Relaxed structures from a DFT study of these cases:
- bis(ethylcyclopentadienyl)ruthenium adsorbed on a full inhibitor layer of (diethylamino)trimethylsilane (bound by SiMe3(NEt2) + H* → SiC3H9* + C4H11N; 2.8 per nm²) on amorphous SiO2 with 4.1 OH per nm²
- the reaction O-[C3H9Si]* + Ru(EtCp)2 → O-Ru(EtCp)* + [C3H9Si]EtCp (Ru(EtCp)2 = bis(ethylcyclopentadienyl)ruthenium) at a full inhibitor layer of (diethylamino)trimethylsilane (bound by SiMe3(NEt2) + H* → SiC3H9* + C4H11N; 2.8 per nm²) on amorphous SiO2 with 4.1 OH per nm²
- the reaction O-H* + Ru(EtCp)2 → O-Ru(EtCp)* + EtCpH (Ru(EtCp)2 = bis(ethylcyclopentadienyl)ruthenium) at a full inhibitor layer of (diethylamino)trimethylsilane (bound by SiMe3(NEt2) + H* → SiC3H9* + C4H11N; 2.8 per nm²) on amorphous SiO2 with 4.1 OH per nm²
- bis(ethylcyclopentadienyl)ruthenium adsorbed on a full inhibitor layer of (diethylamino)trimethylsilane (bound by SiMe3(NEt2) + H* → SiC3H9* + C4H11N; 2.8 per nm²), less one molecule per cell, on amorphous SiO2 with 4.1 OH per nm²
- the reaction O-H* + Ru(EtCp)2 → O-Ru(EtCp)* + EtCpH (Ru(EtCp)2 = bis(ethylcyclopentadienyl)ruthenium) at a full inhibitor layer of (diethylamino)trimethylsilane (bound by SiMe3(NEt2) + H* → SiC3H9* + C4H11N; 2.8 per nm²), less one molecule per cell, on amorphous SiO2 with 4.1 OH per nm²
- the reaction O-[C3H9Si]* + Ru(EtCp)2 → O-Ru(EtCp)* + [C3H9Si]EtCp (Ru(EtCp)2 = bis(ethylcyclopentadienyl)ruthenium) at a full inhibitor layer of (diethylamino)trimethylsilane (bound by SiMe3(NEt2) + H* → SiC3H9* + C4H11N; 2.8 per nm²), less one molecule per cell, on amorphous SiO2 with 4.1 OH per nm²

They can include metastable forms and reference structures, such as a clean host or a free molecule. Learned potentials proposed many of the starting structures, and made any amorphous part.

A slab (C26H62O60RuSi33), relaxed in r2SCAN+rVV10 with the first 34 atoms held:
182
Lattice="12.0481 0 0 -0.1842 12.0409 0 0 0 30" pbc="T T F"
H 6.495 8.504 6
H 1.397 2.37 6.221
H 5.891 4.253 6.189
H 11.44 11.547 6.236
O 0.269 11.591 6.618
O 0.771 2.226 6.933
O 8.161 3.645 7.092
H 10.633 4.226 7.212
Si 6.606 3.958 7.436
Si 6.571 8.685 7.449
Si 0.771 0.764 7.654
O 7.192 10.182 7.744
H 2.94 4.14 7.884
Si 9.444 3.98 8.027
O 5.941 2.668 8.148
O 7.549 7.546 8.092
O 5.076 8.57 8.086
O 2.237 0.405 8.21
O 6.488 5.182 8.481
O 9.145 0.083 8.704
O 11.695 0.874 8.784
O 9.067 5.368 8.81
O 3.884 10.753 8.875
O 9.703 2.679 8.951
Si 7.654 6.183 8.968
Si 7.948 10.878 9.001
Si 3.326 0.06 9.346
Si 10.2 1.178 9.301
Si 4.285 9.267 9.312
O 8.806 9.659 9.647
O 2.968 8.441 9.835
O 6.863 11.426 10.101
O 5.329 9.28 10.562
O 2.308 11.819 10.685
Si 3.004 4.302 9.328
O 2.987 5.896 9.472
O 4.465 1.168 9.662
Si 5.351 2.523 9.654
O 4.375 3.755 9.984
O 1.801 3.581 10.143
O 7.296 6.458 10.512
Si 2.834 7.025 10.588
O 6.541 2.647 10.75
O 10.336 1.103 10.908
Si 9.217 9.501 11.218
O 1.394 6.778 11.307
O 10.686 10.049 11.545
O 11.75 3.265 11.555
O 4.133 7.032 11.579
O 9.041 3.198 11.731
Si 1.318 3.308 11.667
O 9.024 7.978 11.694
Si 7.112 11.491 11.717
Si 10.448 2.383 11.913
Si 7.693 7.087 11.932
Si 4.983 8.391 11.909
Si 7.6 2.479 11.956
Si 2.011 0.285 12.137
O 7.897 0.895 12.068
O 8.199 10.381 12.096
O 1.997 1.922 12.214
O 0.317 11.858 12.395
O 6.425 7.96 12.517
O 1.737 4.565 12.635
Si 1.178 6.097 12.78
O 5.908 11.237 12.773
O 4.024 9.244 12.878
Si 11.383 10.675 12.869
O 8.027 5.969 13.03
O 2.759 11.588 13.244
O 10.671 1.905 13.427
O 7.054 2.904 13.422
O 0.211 9.433 13.439
O 11.751 6.027 13.463
O 1.931 7.201 13.715
O 10.328 11.369 13.911
Si 3.383 10.262 13.957
Si 1.144 8.487 14.374
Si 5.929 11.356 14.416
Si 10.184 0.826 14.526
H 4.222 3.507 14.537
Si 8.349 6.197 14.613
H 1.493 2.331 14.706
H 5.143 5.011 14.667
O 9.724 7.055 14.749
H 6.666 7.65 14.728
O 6.052 0.884 14.783
O 8.628 1.194 14.833
Si 7.221 1.992 14.768
Si 11.242 6.543 14.946
O 2.339 9.436 14.88
O 4.542 10.735 14.96
O 7.15 10.597 15.124
C 4.541 4.291 15.228
H 1.171 11.543 15.184
O 7.107 7 15.285
O 8.648 4.834 15.388
O 0.12 7.812 15.43
H 3.643 4.811 15.573
C 1.244 2.622 15.73
H 0.618 3.515 15.678
H 7.955 4.219 15.69
O 10.944 1.024 15.918
O 6.941 2.955 16.042
O 11.374 5.405 16.063
H 9.55 8.99 16.127
H 2.181 2.888 16.221
C 1.123 11.68 16.263
H 10.057 10.65 16.463
Si 0.404 1.208 16.596
H 2.148 11.674 16.642
Si 5.508 3.608 16.662
Si 7.61 10.409 16.729
H 0.614 10.815 16.692
C 9.375 9.855 16.767
H 4.311 1.441 16.924
H 6.537 8.19 17.111
H 10.034 2.938 17.271
H 8.371 0.719 17.387
H 6.613 5.716 17.364
H 5.426 9.532 17.431
H 6.635 0.414 17.544
C 6.459 9.191 17.533
C 4.581 2.276 17.576
Si 11.015 5.213 17.679
C 7.441 12.014 17.667
H 8.836 4.106 17.815
C 6.015 4.943 17.848
H 9.192 6.885 17.831
H 9.631 9.575 17.792
H 0.785 8.085 17.878
H 3.661 2.686 18.001
C 9.864 3.773 17.951
H 1.233 4.261 17.992
H 3.405 8.638 18.021
H 5.121 5.43 18.25
H 10.745 7.641 18.204
C 10.155 6.733 18.327
C 0.234 1.432 18.433
H 5.177 1.89 18.406
C 0.613 4.982 18.53
C 1.23 8.861 18.479
C 2.622 9.162 18.548
H 1.16 5.927 18.589
H 6.684 9.128 18.601
H 11.891 2.397 18.74
H 6.579 4.539 18.693
H 7.568 11.799 18.733
H 11.641 0.648 18.845
H 4.405 11.531 18.785
H 1.225 1.308 18.88
H 9.958 3.402 18.975
C 0.537 9.797 19.305
H 9.957 6.611 19.397
C 2.807 10.291 19.41
H 11.518 9.837 19.468
H 0.49 4.612 19.551
C 4.106 10.98 19.686
H 4.884 10.227 19.841
H 5.082 7.664 19.851
C 1.508 10.676 19.878
Ru 1.903 8.648 20.546
H 1.297 11.489 20.556
H 3.549 0.717 20.689
H 2.951 5.923 20.659
H 5.362 6.185 20.769
C 5.486 7.269 20.785
H 6.558 7.475 20.81
C 4.064 11.938 20.868
H 5.231 0.335 21.048
H 0.342 6.276 21.222
C 2.542 6.7 21.287
C 1.156 6.884 21.584
H 3.747 11.42 21.776
C 3.291 7.72 21.959
C 4.778 7.887 21.984
H 5.008 8.955 22.047
C 1.037 8.017 22.443
C 2.349 8.531 22.671
H 0.118 8.416 22.845
H 5.17 7.439 22.906
H 2.598 9.387 23.281

A slab (C26H62O60RuSi33), relaxed in r2SCAN+rVV10 with the first 34 atoms held:
182
Lattice="12.0481 0 0 -0.1842 12.0409 0 0 0 30" pbc="T T F"
H 6.495 8.504 6
H 1.397 2.37 6.221
H 5.891 4.253 6.189
H 11.44 11.547 6.236
O 0.269 11.591 6.618
O 0.771 2.226 6.933
O 8.161 3.645 7.092
H 10.633 4.226 7.212
Si 6.606 3.958 7.436
Si 6.571 8.685 7.449
Si 0.771 0.764 7.654
O 7.192 10.182 7.744
H 2.94 4.14 7.884
Si 9.444 3.98 8.027
O 5.941 2.668 8.148
O 7.549 7.546 8.092
O 5.076 8.57 8.086
O 2.237 0.405 8.21
O 6.488 5.182 8.481
O 9.145 0.083 8.704
O 11.695 0.874 8.784
O 9.067 5.368 8.81
O 3.884 10.753 8.875
O 9.703 2.679 8.951
Si 7.654 6.183 8.968
Si 7.948 10.878 9.001
Si 3.326 0.06 9.346
Si 10.2 1.178 9.301
Si 4.285 9.267 9.312
O 8.806 9.659 9.647
O 2.968 8.441 9.835
O 6.863 11.426 10.101
O 5.329 9.28 10.562
O 2.308 11.819 10.685
Si 3.002 4.299 9.327
O 2.995 5.894 9.463
O 4.464 1.166 9.659
Si 5.349 2.52 9.654
O 4.37 3.749 9.985
O 1.792 3.591 10.145
O 7.308 6.47 10.513
Si 2.846 7.022 10.577
O 6.527 2.629 10.763
O 10.337 1.104 10.906
Si 9.191 9.494 11.227
O 1.403 6.78 11.292
O 11.736 3.274 11.565
O 4.135 7.027 11.577
O 10.656 10.057 11.553
O 9.024 3.186 11.711
Si 1.305 3.309 11.666
O 9.019 7.975 11.73
Si 7.097 11.497 11.713
Si 10.434 2.383 11.912
Si 4.991 8.384 11.911
Si 7.588 2.471 11.969
Si 7.685 7.077 11.954
Si 2.001 0.286 12.134
O 7.903 0.889 12.087
O 8.163 10.37 12.098
O 1.982 1.923 12.212
O 0.306 11.858 12.386
O 6.421 7.944 12.521
O 1.729 4.565 12.639
O 5.855 11.285 12.73
Si 1.188 6.103 12.759
O 4.017 9.246 12.861
Si 11.371 10.681 12.864
O 8.008 5.91 13
O 2.741 11.592 13.252
O 10.675 1.868 13.411
O 7.038 2.901 13.435
O 11.748 6.064 13.416
O 0.212 9.437 13.416
O 1.928 7.199 13.714
Si 3.386 10.264 13.941
O 10.332 11.36 13.935
O 9.415 4.209 14.391
Si 1.144 8.495 14.35
Si 5.924 11.369 14.372
Si 10.173 0.822 14.53
Si 8.643 5.643 14.458
O 6.073 0.879 14.8
Si 7.224 2.012 14.797
H 1.592 2.211 14.768
O 9.698 6.842 14.826
O 8.628 1.2 14.871
Si 11.281 6.529 14.921
O 2.341 9.435 14.865
O 4.547 10.741 14.945
H 10.117 4.058 15.033
O 7.177 10.581 14.976
H 1.033 11.43 15.192
H 4.196 4.292 15.397
O 0.092 7.835 15.404
O 7.523 5.617 15.619
H 0.796 3.452 15.729
C 1.349 2.514 15.791
H 7.219 4.706 15.769
H 6.598 7.876 15.818
O 10.948 1.073 15.913
H 9.858 9.254 15.883
O 11.527 5.355 16.005
O 6.907 2.956 16.077
H 2.295 2.714 16.296
H 5.104 5.541 16.255
C 1.033 11.577 16.271
C 4.571 4.597 16.379
Si 7.577 10.038 16.5
Si 0.4 1.144 16.618
H 4.265 1.245 16.631
C 9.418 9.897 16.646
H 9.899 10.875 16.594
H 2.071 11.548 16.605
H 0.515 10.731 16.729
C 6.704 8.418 16.759
H 3.701 4.786 17.015
Si 5.637 3.275 17.144
H 5.706 8.571 17.176
H 3.737 9.529 17.197
H 10.196 2.954 17.303
H 8.99 4.231 17.408
H 7.252 7.76 17.437
H 7.526 0.25 17.538
C 4.614 1.769 17.521
Si 11.204 5.228 17.645
H 1.574 7.976 17.554
H 9.657 9.47 17.624
H 9.519 7.027 17.741
C 6.97 11.284 17.748
C 9.938 3.88 17.82
H 5.878 11.308 17.752
H 5.173 1.065 18.137
H 3.74 2.088 18.1
H 1.304 4.054 18.102
H 11.13 7.673 18.071
C 3.088 9.542 18.057
C 10.466 6.825 18.247
C 1.934 8.724 18.244
H 1.411 5.793 18.422
C 0.206 1.315 18.464
C 0.769 4.912 18.512
H 7.025 4.773 18.558
C 6.449 3.858 18.71
H 11.618 0.504 18.831
H 11.841 2.258 18.813
H 5.558 6.774 18.839
H 7.295 11.013 18.756
H 1.191 1.183 18.923
H 9.763 3.636 18.872
H 7.126 3.092 19.096
C 3.184 10.42 19.178
H 10.266 6.768 19.322
H 3.936 11.18 19.325
H 5.7 4.065 19.478
C 1.322 9.098 19.48
H 0.61 4.735 19.579
H 3.331 5.444 19.575
C 4.987 6.941 19.739
H 6.835 8.942 19.736
Ru 3.337 8.359 19.874
H 0.43 8.659 19.899
C 3.807 6.24 20.125
C 2.095 10.15 20.07
C 5.294 7.912 20.746
C 6.512 8.78 20.768
H 5.526 10.689 20.997
H 1.157 11.762 21.078
H 7.324 8.225 21.256
C 1.791 10.901 21.327
C 3.367 6.776 21.374
H 7.239 10.707 21.444
C 6.323 10.116 21.473
H 2.725 11.315 21.72
C 4.284 7.802 21.758
H 2.501 6.455 21.932
H 0.136 9.695 22.055
C 1.102 10.067 22.4
H 6.054 9.978 22.522
H 4.231 8.387 22.663
H 1.716 9.204 22.664
H 0.926 10.658 23.3

A slab (C26H62O60RuSi33), relaxed in r2SCAN+rVV10 with the first 34 atoms held:
182
Lattice="12.0481 0 0 -0.1842 12.0409 0 0 0 30" pbc="T T F"
H 6.495 8.504 6
H 1.397 2.37 6.221
H 5.891 4.253 6.189
H 11.44 11.547 6.236
O 0.269 11.591 6.618
O 0.771 2.226 6.933
O 8.161 3.645 7.092
H 10.633 4.226 7.212
Si 6.606 3.958 7.436
Si 6.571 8.685 7.449
Si 0.771 0.764 7.654
O 7.192 10.182 7.744
H 2.94 4.14 7.884
Si 9.444 3.98 8.027
O 5.941 2.668 8.148
O 7.549 7.546 8.092
O 5.076 8.57 8.086
O 2.237 0.405 8.21
O 6.488 5.182 8.481
O 9.145 0.083 8.704
O 11.695 0.874 8.784
O 9.067 5.368 8.81
O 3.884 10.753 8.875
O 9.703 2.679 8.951
Si 7.654 6.183 8.968
Si 7.948 10.878 9.001
Si 3.326 0.06 9.346
Si 10.2 1.178 9.301
Si 4.285 9.267 9.312
O 8.806 9.659 9.647
O 2.968 8.441 9.835
O 6.863 11.426 10.101
O 5.329 9.28 10.562
O 2.308 11.819 10.685
Si 3.005 4.301 9.328
O 2.992 5.895 9.469
O 4.466 1.167 9.662
Si 5.351 2.522 9.653
O 4.375 3.753 9.985
O 1.802 3.581 10.143
O 7.296 6.456 10.513
Si 2.836 7.023 10.585
O 6.543 2.645 10.747
O 10.336 1.103 10.909
Si 9.217 9.5 11.217
O 1.394 6.775 11.3
O 10.686 10.046 11.547
O 11.751 3.264 11.555
O 4.133 7.031 11.579
O 9.042 3.198 11.733
Si 1.319 3.306 11.667
O 9.024 7.976 11.692
Si 7.112 11.489 11.718
Si 10.449 2.382 11.914
Si 7.692 7.088 11.931
Si 4.982 8.391 11.909
Si 7.6 2.477 11.954
Si 2.01 0.283 12.138
O 7.899 0.894 12.068
O 8.198 10.379 12.096
O 1.996 1.92 12.215
O 0.316 11.855 12.396
O 6.425 7.962 12.516
O 1.737 4.564 12.634
Si 1.178 6.095 12.773
O 5.911 11.237 12.778
O 4.024 9.245 12.876
Si 11.381 10.673 12.871
O 8.025 5.973 13.033
O 2.756 11.586 13.248
O 10.672 1.906 13.429
O 7.048 2.903 13.416
O 0.207 9.433 13.447
O 11.75 6.027 13.452
O 1.931 7.2 13.706
O 10.323 11.371 13.909
Si 3.383 10.261 13.957
Si 1.145 8.481 14.373
Si 5.93 11.356 14.422
Si 10.18 0.826 14.526
H 4.212 3.54 14.53
H 5.141 5.041 14.642
Si 8.348 6.213 14.614
H 1.493 2.289 14.728
O 9.731 7.061 14.745
H 6.685 7.692 14.731
O 6.051 0.884 14.791
O 8.625 1.2 14.832
Si 7.216 1.996 14.766
Si 11.244 6.534 14.939
O 2.342 9.429 14.877
O 4.542 10.733 14.962
O 7.149 10.597 15.135
C 4.542 4.327 15.214
H 1.101 11.484 15.192
O 7.114 7.03 15.284
O 8.638 4.854 15.397
O 0.127 7.798 15.429
H 3.649 4.851 15.565
H 0.627 3.485 15.69
H 7.947 4.23 15.683
C 1.247 2.589 15.751
O 10.937 1.018 15.921
O 6.936 2.969 16.032
O 11.37 5.383 16.043
H 2.187 2.853 16.238
H 9.558 8.999 16.157
C 1.102 11.646 16.269
H 10.066 10.668 16.437
Si 0.394 1.179 16.611
Si 5.51 3.644 16.646
H 2.144 11.659 16.597
Si 7.621 10.424 16.739
H 0.623 10.787 16.743
C 9.389 9.882 16.773
H 4.298 1.493 16.913
H 6.589 8.191 17.149
H 10.02 2.906 17.245
H 8.324 0.758 17.37
H 6.628 5.747 17.352
H 5.453 9.513 17.457
H 6.602 0.394 17.571
C 4.579 2.323 17.566
C 6.493 9.195 17.559
Si 10.991 5.182 17.655
H 3.35 8.938 17.736
C 7.427 12.03 17.67
H 8.811 4.064 17.785
C 6.025 4.975 17.832
H 9.16 6.849 17.823
H 9.662 9.635 17.803
C 9.842 3.74 17.924
H 0.857 7.953 17.853
H 3.667 2.737 18.006
H 1.178 4.177 18.027
H 10.723 7.618 18.11
H 5.129 5.463 18.228
C 10.141 6.714 18.29
H 5.186 1.932 18.385
C 2.572 9.274 18.406
C 0.221 1.36 18.453
C 0.573 4.935 18.528
C 1.247 8.745 18.471
H 1.146 5.865 18.559
H 6.72 9.152 18.628
H 6.582 4.568 18.68
H 7.589 11.826 18.734
H 3.951 11.892 18.677
H 11.651 0.545 18.839
H 11.851 2.304 18.789
H 1.214 1.246 18.901
H 9.937 3.37 18.948
H 9.984 6.627 19.369
C 2.687 10.34 19.354
C 0.531 9.476 19.468
H 4.789 10.589 19.485
C 3.891 11.212 19.535
H 0.422 4.61 19.561
H 5.399 7.347 19.672
H 11.556 9.309 19.77
H 3.115 5.723 20.018
C 1.418 10.457 20.012
Ru 2.23 8.474 20.394
H 3.243 0.691 20.846
C 2.967 6.47 20.785
C 5.362 7.518 20.751
H 1.175 11.159 20.796
C 3.891 12.026 20.821
H 4.998 0.559 20.917
H 5.723 8.538 20.915
H 7.303 6.6 21.091
C 3.947 7.423 21.221
H 5.936 5.498 21.294
H 0.845 6.127 21.425
C 6.279 6.521 21.461
C 1.766 6.679 21.533
H 3.802 11.373 21.692
C 3.337 8.213 22.249
C 1.995 7.76 22.439
H 6.287 6.696 22.538
H 3.817 9.022 22.78
H 1.278 8.166 23.136

A slab (C12H44O60Si33), relaxed in r2SCAN+rVV10 with the first 34 atoms held:
149
Lattice="12.0481 0 0 -0.1842 12.0409 0 0 0 27.5" pbc="T T F"
H 6.495 8.504 6
H 1.397 2.37 6.221
H 5.891 4.253 6.189
H 11.44 11.547 6.235
O 0.269 11.591 6.618
O 0.771 2.226 6.933
O 8.161 3.645 7.092
H 10.633 4.226 7.212
Si 6.606 3.958 7.436
Si 6.571 8.685 7.449
Si 0.771 0.764 7.654
O 7.192 10.182 7.743
H 2.94 4.14 7.884
Si 9.444 3.98 8.027
O 5.941 2.668 8.148
O 7.549 7.546 8.092
O 5.076 8.57 8.086
O 2.237 0.405 8.21
O 6.488 5.182 8.481
O 9.145 0.083 8.704
O 11.695 0.874 8.784
O 9.067 5.368 8.81
O 3.884 10.753 8.875
O 9.703 2.679 8.951
Si 7.654 6.183 8.968
Si 7.948 10.878 9
Si 3.326 0.06 9.347
Si 10.2 1.178 9.301
Si 4.285 9.267 9.312
O 8.806 9.659 9.647
O 2.968 8.441 9.835
O 6.863 11.426 10.101
O 5.329 9.28 10.562
O 2.308 11.819 10.685
Si 3.006 4.3 9.327
O 3.007 5.895 9.462
O 4.468 1.165 9.662
Si 5.352 2.52 9.654
O 4.372 3.748 9.988
O 1.797 3.591 10.142
O 7.299 6.454 10.515
Si 2.842 7.021 10.578
O 6.542 2.647 10.749
O 10.332 1.102 10.909
Si 9.211 9.497 11.218
O 1.397 6.769 11.281
O 10.681 10.043 11.541
O 11.747 3.26 11.559
O 4.133 7.031 11.579
O 9.041 3.195 11.742
Si 1.315 3.308 11.665
O 9.019 7.976 11.7
Si 7.109 11.49 11.718
Si 10.447 2.377 11.919
Si 7.688 7.084 11.938
Si 4.98 8.392 11.909
Si 7.597 2.478 11.959
Si 1.999 0.287 12.133
O 7.894 0.894 12.069
O 8.195 10.38 12.097
O 1.994 1.922 12.21
O 0.302 11.864 12.38
O 6.42 7.961 12.519
O 1.732 4.564 12.634
Si 1.176 6.098 12.755
O 5.905 11.238 12.774
O 4.017 9.252 12.867
Si 11.381 10.673 12.859
O 8.016 5.971 13.045
O 2.729 11.589 13.256
O 10.672 1.895 13.433
O 7.045 2.903 13.423
O 11.738 6.051 13.411
O 0.221 9.438 13.424
O 1.931 7.197 13.693
Si 3.372 10.263 13.949
O 10.329 11.359 13.911
Si 1.146 8.479 14.356
Si 5.915 11.357 14.417
Si 10.172 0.813 14.525
H 4.223 3.527 14.602
Si 8.346 6.198 14.628
H 1.511 2.088 14.734
O 6.041 0.885 14.787
O 8.615 1.18 14.818
Si 7.213 1.989 14.767
H 5.104 5.052 14.77
O 9.732 7.041 14.755
H 6.692 7.684 14.761
Si 11.254 6.533 14.911
O 2.34 9.424 14.872
O 4.523 10.745 14.954
O 7.12 10.587 15.139
C 4.532 4.297 15.316
O 7.122 7.02 15.31
H 0.979 11.28 15.336
O 8.641 4.837 15.406
O 0.122 7.805 15.41
H 0.738 3.356 15.68
H 7.953 4.214 15.703
H 3.624 4.778 15.691
C 1.3 2.423 15.754
O 10.909 1 15.934
O 6.951 2.945 16.049
O 11.433 5.362 15.988
H 2.261 2.635 16.223
H 9.438 8.888 16.215
H 9.978 10.556 16.396
C 0.977 11.498 16.402
Si 0.356 1.098 16.651
Si 5.534 3.591 16.713
H 2.017 11.476 16.735
C 9.299 9.801 16.793
Si 7.551 10.401 16.755
H 0.443 10.687 16.903
H 4.341 1.423 16.975
H 6.415 8.223 17.17
H 8.376 0.709 17.35
H 10.108 3.014 17.381
H 6.674 5.679 17.409
H 5.322 9.589 17.432
H 6.64 0.441 17.566
C 4.616 2.256 17.627
Si 11.208 5.248 17.636
C 6.348 9.235 17.566
C 7.441 12.025 17.666
H 9.595 9.601 17.826
H 8.983 4.277 17.859
C 6.09 4.902 17.904
H 9.52 7.044 17.888
C 9.991 3.893 18.017
H 1.342 4.086 17.967
H 11.154 7.7 18.049
H 3.698 2.673 18.052
H 1.488 5.836 18.138
C 10.517 6.847 18.291
C 0.854 4.975 18.368
H 5.221 5.385 18.357
C 0.163 1.364 18.482
H 5.208 1.866 18.457
H 6.546 9.194 18.641
H 6.69 4.473 18.71
H 7.599 11.827 18.731
H 11.942 2.374 18.779
H 11.452 0.681 18.874
H 1.11 1.111 18.967
H 10.067 3.576 19.06
H 10.425 6.792 19.38
H 0.81 4.875 19.455

A slab (C23H54O60RuSi32), relaxed in r2SCAN+rVV10 with the first 34 atoms held:
170
Lattice="12.0481 0 0 -0.1842 12.0409 0 0 0 30" pbc="T T F"
H 6.495 8.504 6
H 1.397 2.37 6.221
H 5.891 4.253 6.189
H 11.44 11.547 6.236
O 0.269 11.591 6.618
O 0.771 2.226 6.933
O 8.161 3.645 7.092
H 10.633 4.226 7.212
Si 6.606 3.958 7.436
Si 6.571 8.685 7.449
Si 0.771 0.764 7.654
O 7.192 10.182 7.744
H 2.94 4.14 7.884
Si 9.444 3.98 8.027
O 5.941 2.668 8.148
O 7.549 7.546 8.092
O 5.076 8.57 8.086
O 2.237 0.405 8.21
O 6.488 5.182 8.481
O 9.145 0.083 8.704
O 11.695 0.874 8.784
O 9.067 5.368 8.81
O 3.884 10.753 8.875
O 9.703 2.679 8.951
Si 7.654 6.183 8.968
Si 7.948 10.878 9.001
Si 3.326 0.06 9.346
Si 10.2 1.178 9.301
Si 4.285 9.267 9.312
O 8.806 9.659 9.647
O 2.968 8.441 9.835
O 6.863 11.426 10.101
O 5.329 9.28 10.562
O 2.308 11.819 10.685
Si 3.011 4.301 9.33
O 3.026 5.896 9.468
O 4.473 1.161 9.662
Si 5.359 2.516 9.661
O 4.375 3.741 9.99
O 1.795 3.61 10.152
O 7.28 6.454 10.513
Si 2.858 7.024 10.58
O 6.539 2.638 10.776
O 10.338 1.09 10.905
Si 9.218 9.47 11.206
O 1.418 6.796 11.288
O 10.708 9.988 11.472
O 11.739 3.266 11.569
O 4.14 7.044 11.59
O 9.051 3.175 11.747
Si 1.307 3.325 11.674
O 9.005 7.953 11.697
Si 7.12 11.466 11.719
Si 10.456 2.356 11.921
Si 7.66 7.083 11.939
Si 4.968 8.415 11.923
Si 7.609 2.455 11.975
Si 1.995 0.298 12.129
O 7.902 0.87 12.071
O 8.217 10.365 12.088
O 1.976 1.932 12.208
O 0.307 11.836 12.347
O 6.41 7.981 12.528
O 1.712 4.586 12.643
Si 1.186 6.132 12.757
Si 11.409 10.614 12.789
O 5.927 11.199 12.787
O 3.983 9.263 12.882
O 7.956 5.957 13.049
O 11.722 6.147 13.342
O 0.253 9.383 13.343
O 2.735 11.629 13.259
O 10.696 1.838 13.422
O 7.121 2.853 13.469
O 1.955 7.201 13.73
O 10.319 11.254 13.821
Si 3.349 10.297 13.961
Si 1.15 8.491 14.357
Si 5.936 11.308 14.433
Si 10.254 0.693 14.48
Si 8.321 6.21 14.617
H 4.467 3.492 14.739
O 9.681 7.098 14.678
O 6.126 0.832 14.816
O 8.712 1.077 14.84
Si 7.322 1.909 14.792
H 5.362 5.013 14.844
Si 11.207 6.601 14.843
H 6.653 7.66 14.826
H 0.566 3.332 14.919
O 2.274 9.513 14.898
O 4.516 10.751 14.96
H 1.751 2.031 15.12
O 7.105 10.484 15.16
O 7.096 6.981 15.346
C 4.788 4.284 15.422
O 8.702 4.859 15.407
O 0.097 7.824 15.39
C 1.104 2.734 15.655
H 8.059 4.174 15.687
O 11.138 0.743 15.809
H 3.892 4.78 15.797
O 11.328 5.393 15.904
H 10.502 4.892 15.991
O 7.147 2.862 16.086
H 1.748 3.41 16.222
H 9.937 10.231 16.418
H 3.043 6.848 16.499
H 9.26 8.601 16.479
Si 12.004 1.79 16.769
Si 5.776 3.556 16.817
Si 7.49 10.305 16.789
C 9.195 9.599 16.911
H 4.433 1.472 17.03
H 9.946 3.175 17.05
H 6.174 8.228 17.11
H 0.985 5.325 17.343
H 8.437 0.577 17.36
H 1.741 0.238 17.477
H 6.683 0.425 17.526
C 2.925 6.43 17.487
H 6.87 5.664 17.574
C 6.216 9.207 17.587
H 5.217 9.651 17.553
H 1.861 9.952 17.631
C 4.746 2.281 17.695
C 10.758 2.828 17.694
H 11.623 8.559 17.748
C 7.448 11.949 17.667
C 1.841 5.611 17.933
C 0.942 0.788 17.978
C 6.533 4.735 18.038
H 9.469 9.536 17.969
H 3.841 2.787 18.051
H 11.219 3.702 18.159
H 0.326 0.064 18.516
H 10.299 2.23 18.486
H 7.396 4.251 18.505
H 9.981 7.035 18.547
C 1.446 9.495 18.516
H 5.245 1.851 18.565
C 3.824 6.608 18.583
H 4.734 7.183 18.557
C 0.228 8.755 18.581
H 6.477 9.055 18.639
H 1.412 1.444 18.716
H 7.558 11.767 18.74
H 5.82 4.989 18.822
Ru 1.892 7.455 19.092
H 11.079 5.804 19.161
C 2.078 5.287 19.305
C 10.327 6.537 19.456
C 3.304 5.903 19.719
C 2.025 9.507 19.821
H 1.443 4.676 19.932
H 9.475 6.009 19.888
C 0.047 8.291 19.924
H 2.945 9.996 20.101
C 10.919 7.53 20.451
H 5.679 7.046 20.74
C 1.165 8.763 20.687
H 10.142 8.243 20.756
H 4.57 4.828 21.041
C 3.966 5.746 21.051
C 4.852 6.922 21.442
H 11.221 7.004 21.361
H 4.274 7.849 21.445
H 1.319 8.593 21.742
H 3.195 5.59 21.811
H 5.281 6.775 22.434
